Relaxed structures: amorphous SiO2/HfO2 with an oxide layer of 75% Zr and 25% W

Each slab has the added oxide between SiO2 below and HfO2 above. Learned potentials melted, quenched and relaxed it. DFT then relaxed only its middle, for up to 12 steps.

A slab (Hf24O114Si24W2Zr6), relaxed in r2SCAN:
170
Lattice="10.5 0 0 0 10.5 0 0 0 29" pbc="T T F"
O 6.755 5.609 5.061
O 3.919 6.022 5.052
O 9.316 6.219 5.069
O 10.026 8.776 5.068
O 8.464 3.611 5.236
O 1.366 6.71 5.234
O 8.96 0.891 5.45
Si 8.218 5.173 5.635
Si 10.4 7.28 5.636
O 2.693 2.35 5.748
Si 5.292 5.45 5.735
O 5.055 3.831 5.802
O 0.951 0.298 5.916
Si 9.948 10.167 5.918
Si 2.692 6.386 6.086
Si 8.991 2.382 6.155
O 4.995 1.237 6.443
Si 4.161 2.634 6.42
O 0.071 2.704 6.427
Si 1.38 1.749 6.514
O 3.12 7.67 6.98
O 5.401 6.365 7.102
O 5.299 9.043 7.054
O 2.547 5.173 7.179
O 8.339 5.241 7.254
O 10.437 7.407 7.267
O 9.418 9.768 7.416
O 8.08 2.36 7.509
Si 5.199 0.071 7.569
Si 4.609 7.704 7.637
O 3.86 3.095 7.942
O 1.715 1.569 8.077
O 6.625 0.3 8.276
Si 9.597 8.398 8.266
O 3.906 0.121 8.547
Si 3.162 4.442 8.507
O 8.208 7.57 8.535
Si 8.342 5.941 8.695
Si 7.698 1.401 8.813
Si 2.624 0.825 9.184
O 4.937 7.539 9.234
O 9.777 5.622 9.32
O 1.756 4.316 9.404
O 4.262 5.101 9.43
O 6.92 5.583 9.365
O 8.714 0.436 9.685
O 10.045 8.727 9.832
O 1.796 10.076 9.757
O 7.38 2.527 9.942
Si 5.455 6.099 9.861
Si 0.333 4.68 10.12
O 9.945 3.344 10.396
O 3.058 1.729 10.45
Si 9.022 9.747 10.725
O 2.268 7.407 10.917
Si 8.441 3.104 11.054
O 7.796 8.951 11.372
Zr 1.41 9.188 11.394
O 0.555 5.514 11.491
O 5.573 5.981 11.462
O 7.829 4.458 11.646
O 10.093 10.131 11.893
Si 3.308 1.359 12.03
Si 1.753 6.42 12.105
O 8.765 2.051 12.212
O 4.543 0.424 12.387
Si 6.76 5.396 12.434
O 1.937 0.494 12.487
O 3.555 2.838 12.695
Si 7.288 8.299 12.812
O 2.642 5.346 12.906
O 7.617 6.712 12.853
O 5.727 8.598 13.038
Zr 10.4 1.503 13.142
O 1.371 7.681 13.133
O 1.103 3.095 13.47
Si 2.536 3.846 13.56
O 6.137 4.552 13.649
O 8.017 9.043 14.043
Zr 5.334 10.208 14.159
O 6.557 1.457 14.267
Zr 5.177 3.09 14.661
O 9.469 1.232 14.752
O 4.027 1.33 14.94
O 3.352 3.941 14.942
O 10.217 5.271 15.024
Zr 1.666 8.149 15.171
O 3.682 9.264 15.178
O 10.225 8.118 15.356
Hf 7.788 1.376 15.898
O 7.882 6.463 15.991
Zr 8.442 8.599 15.968
O 6.614 10.062 16.082
O 8.578 3.376 16.193
O 1.361 9.95 16.155
W 9.073 5.105 16.268
Hf 3.207 0.349 16.376
O 6.048 2.9 16.413
O 1.937 6.879 16.589
O 9.072 10.349 16.884
O 1.303 3.841 17.332
O 4.566 0.515 17.698
O 10.004 5.526 17.848
Hf 0.355 10.227 17.911
O 1.957 1.188 17.964
O 4.925 8.152 18.035
O 7.461 8.27 17.974
O 7.22 1.381 18.127
O 7.551 4.94 18.108
O 5.01 4.99 18.063
O 10.038 8.312 18.065
Hf 6.13 9.98 18.272
O 10.087 1.653 18.369
Hf 6.373 3.301 18.395
Hf 6.281 6.616 18.441
Hf 1.087 6.988 18.355
W 1.215 2.768 18.648
O 1.992 8.875 18.737
O 2.607 6.421 19.502
Hf 3.739 8.35 19.644
Hf 8.637 1.26 19.733
O 2.604 3.268 19.676
Hf 3.87 4.834 19.706
Hf 8.967 4.991 19.677
Hf 8.818 8.377 19.697
O 7.942 3.174 19.83
O 7.611 10.032 19.841
O 7.722 6.642 19.935
O 0.032 3.499 19.994
O 5.015 9.849 20.048
O 10.169 10.148 20
O 5.254 3.333 20.062
O 5.086 6.636 20.125
O 10.314 6.67 20.117
O 3.911 1.401 21.768
O 9.162 1.406 21.765
O 3.915 4.902 21.768
O 9.165 4.907 21.767
O 3.917 8.407 21.771
O 9.168 8.399 21.769
O 1.186 1.401 21.961
O 6.436 1.402 21.965
O 1.19 4.902 21.963
O 6.44 4.903 21.962
O 1.195 8.401 21.962
O 6.442 8.4 21.964
Hf 0.072 3.152 22.249
Hf 0.075 10.15 22.248
Hf 5.322 3.152 22.252
Hf 0.074 6.652 22.252
Hf 5.326 6.651 22.253
Hf 5.323 10.15 22.253
Hf 7.907 1.402 23.35
Hf 2.657 1.4 23.351
Hf 2.658 4.899 23.352
Hf 7.909 4.902 23.352
Hf 2.661 8.4 23.353
Hf 7.911 8.4 23.352
O 3.949 3.151 23.72
O 9.199 3.154 23.718
O 3.952 6.649 23.721
O 9.203 6.651 23.724
O 3.952 10.152 23.726
O 9.201 10.154 23.716
O 1.508 3.149 23.778
O 6.759 3.153 23.779
O 1.511 6.652 23.782
O 6.762 6.651 23.781
O 1.51 10.149 23.777
O 6.761 10.15 23.779

A slab (Hf24O114Si24W2Zr6), relaxed in r2SCAN:
170
Lattice="10.5 0 0 0 10.5 0 0 0 30" pbc="T T F"
O 10.09 9.16 5.42
O 9.346 1.275 5.504
O 10.116 6.56 5.489
O 9.196 4.045 5.635
O 2.081 8.043 5.729
Si 0.441 7.893 6.001
O 7.469 5.895 6.17
Si 9.2 10.285 6.195
Si 9.087 5.543 6.28
O 4.703 9.292 6.319
O 7.614 9.796 6.292
Si 9.341 2.633 6.424
O 5.853 1.203 6.486
O 4.55 5.86 6.476
Si 3.198 8.731 6.801
Si 6.062 10.117 6.831
O 5.995 3.833 6.947
Si 6.083 5.442 6.943
O 0.166 2.857 7.327
Si 6.465 2.39 7.429
O 8.076 2.392 7.404
O 2.293 9.936 7.395
O 0.282 7.858 7.642
O 10.027 10.475 7.601
O 1.754 5.787 7.744
Si 3.392 6.002 7.677
O 9.614 5.577 7.857
O 3.493 7.612 7.954
Si 1.002 10.329 8.295
O 6.267 6.156 8.386
O 6.15 9.936 8.447
Si 0.398 6.431 8.453
O 3.85 4.76 8.647
O 1.461 1.271 8.876
O 6.029 2.026 8.947
Si 0.568 2.601 8.868
O 1.459 3.796 9.457
Si 6.368 0.572 9.577
O 0.906 9.391 9.601
O 9.776 2.467 9.848
Si 2.943 4.252 9.898
O 7.919 0.549 10.037
Si 6.535 6.412 9.969
O 0.421 6.41 10.05
O 8.036 6.986 10.374
O 3.606 3.014 10.683
O 5.565 7.539 10.668
O 5.357 0.315 10.782
Si 8.657 1.797 10.79
O 6.258 5.035 10.753
O 2.816 5.578 10.824
O 7.474 2.83 11.155
Si 0.86 9.194 11.188
Si 1.487 6.359 11.326
O 1.802 7.924 11.58
O 9.805 8.764 11.557
Si 8.584 7.745 11.713
Si 6.599 3.948 11.895
O 1.277 0.04 11.951
O 9.243 1.222 12.172
Si 5.794 8.042 12.195
Si 3.776 2.783 12.28
O 7.354 8.742 12.27
Si 5.102 0.243 12.366
O 5.239 3.411 12.604
O 0.933 5.584 12.608
O 3.818 1.183 12.699
O 4.731 9.179 12.662
O 8.887 6.723 12.922
O 2.514 3.291 13.108
O 7.494 4.52 13.093
O 6.372 0.64 13.23
O 5.863 6.872 13.27
Hf 8.311 0.238 13.612
Zr 1.31 0.562 13.872
Si 8.44 5.509 13.9
O 1.792 9.004 14.049
Zr 1.103 4.33 14.184
O 10.11 10.414 14.409
O 8.222 2.131 14.517
O 3.606 7.215 14.54
O 9.666 4.759 14.613
O 1.068 2.317 15.159
O 7.616 6.126 15.193
Zr 5.62 6.979 15.278
W 3.026 8.715 15.278
O 2.706 0.202 15.594
O 1.826 5.346 15.649
O 4.935 8.976 15.734
O 7.671 10.443 15.704
W 7.557 1.809 16.13
O 6.459 3.262 16.389
O 4.641 5.803 16.447
O 3.317 3.254 16.646
O 2.322 8.115 16.82
O 5.903 0.993 16.876
Zr 2.068 1.707 16.865
O 6.811 7.7 16.954
O 9.764 7.981 16.959
Zr 8.468 6.582 17.075
Zr 2.946 5.237 17.24
O 8.804 2.209 17.363
Hf 6.135 9.563 17.391
Hf 5.024 2.688 17.784
O 3.624 1.302 18.233
O 8.224 4.87 18.321
O 0.868 2.243 18.43
O 0.78 4.902 18.368
O 7.883 10.014 18.52
O 1.039 10.111 18.516
O 4.5 9.415 18.58
O 4.388 4.349 18.674
Hf 9.761 3.502 18.754
Hf 2.55 8.637 18.848
Hf 9.739 8.9 18.757
O 3.033 6.64 19.005
O 8.643 7.286 19.171
O 6.012 1.785 19.47
O 0.789 7.75 19.601
O 6.022 6.867 19.828
Hf 4.295 0.567 20.112
Hf 0.871 0.97 20.136
O 9.419 2.042 20.116
Hf 1.037 5.827 20.122
Hf 7.699 0.693 20.174
Hf 4.532 5.614 20.178
Hf 7.655 5.812 20.154
O 9.722 4.778 20.532
O 2.629 1.663 20.555
O 2.763 9.611 20.596
O 9.609 9.983 20.566
O 6.195 4.478 20.692
O 2.615 4.795 20.727
O 6.129 10.054 20.726
O 0.882 0.567 22.289
O 4.394 0.562 22.294
O 7.894 0.567 22.291
O 0.877 5.815 22.286
O 4.393 5.812 22.288
O 7.881 5.817 22.289
O 0.883 3.291 22.48
O 4.386 3.286 22.478
O 7.883 3.29 22.482
O 0.888 8.542 22.476
O 4.391 8.539 22.481
O 7.889 8.54 22.486
Hf 2.634 4.405 22.767
Hf 6.135 4.409 22.772
Hf 9.632 4.41 22.77
Hf 2.639 9.658 22.773
Hf 6.141 9.657 22.775
Hf 9.639 9.662 22.773
Hf 0.883 1.825 23.871
Hf 4.387 1.824 23.872
Hf 7.886 1.824 23.872
Hf 0.885 7.075 23.866
Hf 4.388 7.071 23.87
Hf 7.888 7.072 23.874
O 2.636 0.533 24.24
O 6.142 0.534 24.244
O 9.639 0.533 24.247
O 2.635 5.782 24.232
O 6.136 5.782 24.245
O 9.632 5.783 24.242
O 2.635 2.974 24.297
O 6.132 2.975 24.301
O 9.633 2.976 24.299
O 2.636 8.222 24.298
O 6.136 8.224 24.303
O 9.641 8.225 24.299

A slab (Hf24O114Si24W2Zr6), relaxed in r2SCAN:
170
Lattice="10.5 0 0 0 10.5 0 0 0 30" pbc="T T F"
O 8.869 8.301 5.482
O 10.175 5.834 5.603
O 0.759 0.532 5.739
O 6.502 7.397 5.729
O 6.655 10.052 5.732
O 0.396 3.266 5.785
O 6.299 2.237 5.868
O 8.28 4 5.883
O 0.887 8.255 6.043
Si 7.415 8.677 6.126
Si 10.03 7.358 6.17
Si 9.808 4.388 6.277
O 5.803 4.938 6.281
Si 6.811 3.659 6.475
Si 0.844 1.93 6.59
Si 6.358 0.833 6.713
Si 0.954 9.727 6.725
Si 6.037 6.415 6.924
O 2.39 1.992 7.153
O 4.859 0.7 7.429
O 2.43 9.941 7.393
O 7.738 0.859 7.612
O 4.779 7.23 7.566
O 9.678 7.114 7.733
O 10.159 9.803 7.747
O 10.222 1.77 7.789
O 7.6 8.695 7.768
Si 3.263 0.778 7.863
O 9.866 4.404 7.892
O 6.827 3.411 8.071
O 7.197 6.24 8.083
Si 9.21 0.554 8.258
Si 8.287 7.394 8.501
O 2.878 5.903 8.633
O 4.265 3.652 8.89
Si 3.914 7.117 8.909
Si 5.832 3.427 9.328
O 1.508 3.738 9.346
O 3.215 8.488 9.342
Si 10.372 4.072 9.419
O 2.932 0.601 9.464
Si 2.945 4.484 9.466
O 9.074 0.363 9.838
O 8.84 7.796 9.978
O 5.92 1.992 10.073
O 9.438 2.892 10.096
O 0.854 9.171 10.094
Si 2.419 9.65 10.102
O 4.787 6.784 10.243
O 6.419 4.513 10.369
O 10.2 5.263 10.49
Si 10.112 8.41 10.827
Si 9.195 1.535 10.954
O 3.307 4.821 11.034
Si 4.207 6.079 11.595
Si 6.226 1.784 11.651
O 2.852 9.864 11.656
O 7.805 1.439 11.805
O 10.495 1.315 11.879
O 0.238 7.324 11.938
Si 6.57 4.559 11.994
O 9.46 9.283 12.043
O 5.069 0.766 12.146
O 8.084 4.753 12.442
Si 3.503 0.575 12.492
O 5.994 3.125 12.533
Zr 9.955 5.376 12.498
O 5.497 5.664 12.492
O 3.268 6.993 12.528
O 2.5 1.852 12.578
Si 0.9 2.113 12.962
O 0.486 3.659 12.961
Si 9.877 8.311 13.321
O 9.101 6.944 13.727
O 3.599 -0.001 14.023
O 0.917 8.646 14.108
Hf 2.544 7.242 14.323
O 0.642 1.347 14.406
O 0.916 5.84 14.5
O 9.133 9.324 14.495
O 3.772 5.715 15.095
O 3.867 8.468 15.322
Zr 0.326 10.205 15.408
O 3.978 1.844 15.746
W 3.948 -0.001 15.807
O 6.418 7.505 16.049
Zr 8.221 8.285 16.087
Hf 3.913 3.873 16.154
W 0.62 5.873 16.318
O 9.829 7.194 16.417
O 5.591 10.194 16.431
O 2.058 7.077 16.481
O 2.255 10.191 16.55
Zr 4.625 6.95 16.588
O 2.115 4.465 16.743
O 9.881 4.588 16.686
O 5.533 4.839 16.711
O 9.386 10.028 16.761
O 4.02 3.348 18.228
O 4.206 8.466 18.188
O 7.731 8.574 18.192
O 4.074 0.533 18.413
O 7.595 3.342 18.428
O 0.685 5.928 18.448
O 4.097 5.919 18.47
O 7.605 5.856 18.506
O 0.616 8.66 18.524
O 0.648 0.641 18.555
O 7.596 0.562 18.591
O 0.623 3.421 18.671
Zr 9.316 4.486 18.742
Hf 5.962 4.562 18.72
Zr 5.901 9.866 18.672
Hf 2.298 9.822 18.766
Hf 9.411 9.875 18.817
Hf 2.316 4.515 18.875
Hf 4.103 1.915 19.959
Hf 7.58 1.978 20.006
Hf 4.155 7.238 20.007
Hf 7.654 7.208 19.974
Hf 0.621 7.252 20.006
Hf 0.601 1.978 20.053
O 5.925 8.37 20.093
O 5.78 3.079 20.151
O 2.454 8.357 20.187
O 9.325 8.356 20.235
O 2.455 3.07 20.299
O 9.299 3.075 20.269
O 2.393 0.54 20.437
O 5.786 0.549 20.415
O 5.85 5.827 20.427
O 9.41 5.829 20.412
O 9.38 0.594 20.477
O 2.359 5.841 20.46
O 0.611 1.716 22.117
O 4.114 1.712 22.116
O 7.619 1.715 22.121
O 0.614 6.967 22.129
O 4.116 6.962 22.126
O 7.622 6.964 22.125
O 0.618 4.44 22.325
O 4.114 4.435 22.315
O 7.619 4.438 22.32
O 0.618 9.687 22.317
O 4.119 9.685 22.311
O 7.622 9.687 22.314
Hf 2.369 0.302 22.597
Hf 5.87 0.302 22.6
Hf 9.37 0.306 22.603
Hf 2.367 5.553 22.612
Hf 5.867 5.553 22.606
Hf 9.368 5.556 22.613
Hf 0.616 2.964 23.707
Hf 4.115 2.964 23.702
Hf 7.616 2.967 23.707
Hf 0.619 8.22 23.712
Hf 4.12 8.218 23.707
Hf 7.621 8.218 23.707
O 2.364 1.671 24.068
O 5.866 1.671 24.073
O 9.366 1.674 24.078
O 2.368 4.113 24.14
O 5.863 4.113 24.13
O 9.366 4.115 24.139
O 2.369 6.925 24.083
O 5.871 6.922 24.078
O 9.368 6.926 24.087
O 2.372 9.367 24.13
O 5.87 9.365 24.128
O 9.37 9.37 24.135

A slab (Hf24O114Si24W2Zr6), relaxed in r2SCAN:
170
Lattice="10.5 0 0 0 10.5 0 0 0 29" pbc="T T F"
O 4.819 0.511 5.007
O 2.461 5.691 5.17
O 5.513 8.206 5.159
O 10.147 10.12 5.247
O 2.208 0.648 5.335
O 5.112 5.533 5.347
O 7.657 6.452 5.312
O 1.726 8.403 5.274
O 7.354 10.024 5.274
O 3.628 3.132 5.361
O 10.402 6.494 5.54
Si 5.764 9.775 5.602
Si 3.611 1.467 5.683
Si 3.704 4.766 5.773
Si 6.106 6.777 5.75
Si 1.471 6.856 5.808
Si 1.202 9.896 5.753
Si 8.765 9.824 6.091
Si 8.962 6.721 6.282
O 8.879 8.307 6.687
O 5.441 9.821 7.209
O 8.666 0.412 7.281
O 3.866 1.414 7.284
O 8.414 3.063 7.429
O 3.632 4.993 7.394
O 1.766 6.825 7.417
O 6.324 6.992 7.356
O 1.096 9.805 7.357
O 8.94 5.704 7.562
Si 5.03 0.634 8.1
Si 7.987 1.631 8.078
O 6.371 1.542 8.151
Si 3.048 6.274 8.238
Si 8.961 4.293 8.359
O 4.09 7.516 8.437
O 0.04 3.918 8.719
O 0.39 1.435 8.787
Si 5.629 7.058 8.796
Si 0.682 10.362 8.823
O 2.579 2.809 9.348
Si 0.975 2.81 9.432
O 4.571 0.033 9.507
O 5.4 5.616 9.492
O 9.864 9.695 9.568
O 8.295 1.693 9.672
O 2.732 5.721 9.716
O 8.315 4.248 9.847
O 1.947 10.063 9.756
O 6.571 7.819 9.899
Si 4.144 5.375 10.509
Si 3.322 10.372 10.498
Si 8.214 2.88 10.78
O 4.219 3.82 10.795
Si 9.159 9.542 11.003
O 1.113 2.881 11.113
Si 2.856 2.923 11.085
O 8.83 7.823 11.248
O 3.34 1.301 11.354
Si 7.136 7.397 11.377
O 7.801 10.253 11.463
O 4.151 6.483 11.695
O 3.446 9.329 11.708
O 9.328 2.339 11.822
O 7.005 3.239 11.776
O 7.043 5.871 11.8
O 10.241 9.477 12.223
O 1.045 7.248 12.339
O 6.535 8.323 12.542
Si 10.098 7.878 12.605
O 2.893 3.46 12.71
Si 6.808 4.536 12.739
Zr 2.941 7.495 12.882
Si 6.94 9.898 12.892
O 5.572 0.239 13.002
W 0.081 2.26 13.229
O 5.267 4.387 13.185
Zr 3.617 0.47 13.342
O 1.569 1.203 13.328
O 0.358 3.844 13.771
O 9.284 7.369 13.835
O 7.733 4.701 14.026
O 7.916 9.965 14.136
O 3.046 5.852 14.162
O 3.13 9.155 14.159
W 3.805 4.042 14.288
O 9.579 1.574 14.54
O 3.967 2.079 14.628
Zr 8.155 6.326 15.179
O 2.418 3.815 15.72
O 4.802 4.593 15.698
Hf 8.57 0.297 15.905
O 6.708 7.29 15.932
O 1.465 7.469 15.912
O 1.535 0.377 16.065
Zr 2.657 9.147 16.21
O 6.788 0.608 16.424
Zr 2.803 5.892 16.405
O 4.035 7.55 16.399
Hf 2.844 1.872 16.456
O 9.434 6.203 16.615
O 4.03 0.061 16.764
O 9.654 9.365 17
O 9.269 1.506 17.531
Hf 0.08 7.45 17.575
Hf 5.64 7.312 17.701
O 4.208 2.419 17.865
O 1.473 5.918 17.969
Hf 5.658 0.522 18.102
O 1.631 2.014 18.076
O 4.061 5.557 18.09
O 6.754 5.583 18.103
O 1.58 9.081 18.082
O 6.611 9.089 18.13
Zr 0.335 0.38 18.217
O 6.681 2.319 18.346
Hf 5.465 3.982 18.572
O 4.267 8.084 19.013
O 9.271 7.387 19.166
O 9.127 3.877 19.425
O 4.038 0.406 19.524
Hf 8.313 2.064 19.476
O 9.37 0.156 19.648
Hf 2.892 2.155 19.679
Hf 2.609 5.499 19.669
Hf 8.122 5.576 19.662
Hf 7.957 9.057 19.666
Hf 2.861 9.158 19.732
O 6.838 0.355 20.01
O 4.054 3.867 19.972
O 1.52 0.417 20.082
O 1.561 3.882 20.127
O 6.698 4.08 20.186
O 1.777 7.361 20.181
O 6.881 7.355 20.161
O 2.743 2.131 21.762
O 7.995 2.132 21.779
O 2.738 5.63 21.761
O 7.991 5.635 21.779
O 2.744 9.144 21.762
O 7.999 9.141 21.78
O 0.213 2.131 21.966
O 5.47 2.134 21.972
O 0.21 5.63 21.962
O 5.465 5.635 21.965
O 0.216 9.133 21.967
O 5.471 9.136 21.971
Hf 1.331 0.383 22.248
Hf 1.327 3.881 22.245
Hf 1.325 7.382 22.244
Hf 6.585 0.385 22.265
Hf 6.581 3.884 22.261
Hf 6.58 7.385 22.262
Hf 3.989 5.633 23.35
Hf 3.99 2.133 23.352
Hf 9.247 2.129 23.362
Hf 9.245 5.63 23.361
Hf 3.993 9.136 23.35
Hf 9.25 9.132 23.362
O 2.699 0.388 23.723
O 7.954 0.384 23.741
O 2.696 3.885 23.718
O 7.949 3.883 23.735
O 2.696 7.385 23.713
O 7.95 7.384 23.736
O 5.139 0.383 23.784
O 10.397 0.381 23.782
O 5.136 3.886 23.779
O 10.392 3.88 23.78
O 5.135 7.384 23.781
O 10.393 7.378 23.777

A slab (Hf24O114Si24W2Zr6), relaxed in r2SCAN:
170
Lattice="10.5 0 0 0 10.5 0 0 0 30" pbc="T T F"
O 3.032 5.545 5.412
O 1.016 7.548 5.447
O 3.666 2.724 5.489
O 10.329 9.98 5.638
O 8.821 7.913 5.714
O 6.169 8.656 5.837
O 4.324 0.111 5.874
O 1.853 0.997 6.02
O 9.912 2.078 6.134
O 6.963 6.157 6.077
Si 2.386 6.914 6.094
O 3.54 8.05 6.075
Si 10.304 8.427 6.116
Si 3.625 4.202 6.179
Si 3.38 1.358 6.341
Si 7.364 7.682 6.381
Si 4.714 9.126 6.418
Si 0.332 0.782 6.456
O 5.187 4.408 6.546
O 7.902 3.769 6.566
O 10.488 4.592 6.858
Si 6.7 4.818 6.923
Si 9.413 3.357 7.001
O 2.556 3.998 7.402
O 1.871 6.428 7.578
O 10.494 8.426 7.746
Si 1.29 4.928 7.814
O 3.558 1.579 7.948
O 7.48 7.823 7.98
O 4.841 9.188 8.02
O 0.295 0.471 8.059
O 6.757 5.049 8.535
O 9.469 2.91 8.562
Si 10.331 9.633 8.835
O 4.723 3.605 9.162
O 0.882 4.563 9.329
Si 4.103 2.097 9.373
O 8.851 9.505 9.441
Si 7.703 8.36 9.489
Si 5.572 4.897 9.643
Si 4.998 9.645 9.558
O 4.947 0.758 9.831
Si 10.07 3.733 9.825
O 4.563 6.163 9.802
O 6.446 9.171 10.052
O 0.83 9.486 10.103
O 9.032 4.8 10.369
O 3.928 8.718 10.36
O 7.969 7.121 10.496
O 3.082 2.348 10.611
O 10.4 2.665 10.961
O 6.466 4.838 10.992
Si 4.198 7.237 10.988
Si 7.895 5.623 11.125
Si 1.078 9.87 11.649
O 2.504 0.13 11.827
O 2.856 6.772 11.802
Si 2.907 1.675 12.071
O 5.398 7.307 12.064
O 10.452 0.404 12.219
Si 0.049 2.013 12.414
O 1.098 8.556 12.576
O 8.239 5.584 12.691
O 1.611 2.376 12.871
Si 2.199 7.497 13.115
O 3.983 1.913 13.227
O 9.581 2.561 13.554
Zr 5.284 7.094 14.039
O 3.439 8.206 13.972
O 4.902 5.163 14.275
Si 8.034 5.538 14.273
O 1.649 6.621 14.335
O 7.161 6.841 14.693
Zr 2.929 2.392 14.939
O 7.268 4.2 14.905
O 9.49 5.484 14.965
O 0.999 1.526 15.448
Si 5.688 4.275 15.411
Zr 9.658 2.227 15.527
O 8.676 0.425 15.56
O 5.083 2.778 15.633
O 2.731 4.035 16.004
Hf 2.683 7.448 15.954
O 4.822 7.607 16.013
O 3.255 0.978 16.332
O 10.187 3.807 16.742
O 5.575 5.112 16.82
W 9.811 5.702 16.83
O 0.707 6.744 16.787
O 8.316 6.636 17.028
O 2.345 9.055 16.962
O 7.238 8.962 17.177
Hf 1.329 0.386 17.292
Zr 5.006 1.326 17.349
W 8.357 10.357 17.284
O 10.037 9.434 17.446
O 7.029 1.179 17.452
Hf 6.271 7.064 17.476
O 9.881 1.473 17.564
O 3.162 6.57 17.724
Hf 3.426 4.588 17.792
O 4.457 2.83 18.46
O 9.676 5.16 18.638
O 1.676 1.818 18.65
O 4.52 10.42 18.662
Hf 10.474 3.119 18.906
O 1.756 4.442 18.941
O 5.111 7.878 18.998
Hf 3.045 8.353 19.125
O 1.55 9.889 19.14
O 8.562 10.415 19.239
O 7.018 6.299 19.255
O 4.724 5.04 19.363
O 1.238 7.38 19.556
Zr 10.125 8.695 19.579
O 8.569 3.113 19.739
Hf 8.513 5.327 20.373
O 9.16 7.229 20.352
O 6.348 1.816 20.512
Hf 4.88 3.29 20.462
Hf 5.11 0.136 20.604
Hf 1.747 0.794 20.593
O 10.471 1.818 20.579
Hf 1.721 5.667 20.6
Zr 5.359 6.446 20.559
O 3.394 6.979 20.649
Hf 8.408 1.271 20.687
O 3.609 1.715 20.779
O 10.437 4.668 21.042
O 3.305 9.643 21.003
O 6.611 4.61 21.127
O 6.785 9.766 21.145
O 10.452 9.806 21.149
O 3.254 4.367 21.205
O 1.562 0.515 22.734
O 5.069 0.517 22.729
O 8.572 0.511 22.738
O 1.558 5.763 22.734
O 5.067 5.762 22.73
O 8.563 5.761 22.734
O 1.562 3.238 22.923
O 5.065 3.241 22.923
O 8.562 3.234 22.923
O 1.566 8.49 22.925
O 5.07 8.492 22.914
O 8.572 8.487 22.925
Hf 3.313 4.358 23.216
Hf 6.816 4.359 23.217
Hf 10.311 4.357 23.216
Hf 3.319 9.61 23.212
Hf 6.823 9.61 23.212
Hf 10.319 9.61 23.223
Hf 1.564 1.774 24.315
Hf 5.066 1.775 24.312
Hf 8.565 1.773 24.319
Hf 1.563 7.024 24.314
Hf 5.066 7.027 24.307
Hf 8.565 7.022 24.316
O 3.32 0.486 24.68
O 6.817 0.486 24.681
O 10.319 0.485 24.695
O 3.313 2.926 24.743
O 6.814 2.927 24.747
O 10.313 2.925 24.743
O 3.314 5.738 24.68
O 6.816 5.736 24.686
O 10.313 5.733 24.686
O 3.319 8.177 24.737
O 6.814 8.178 24.738
O 10.316 8.175 24.75
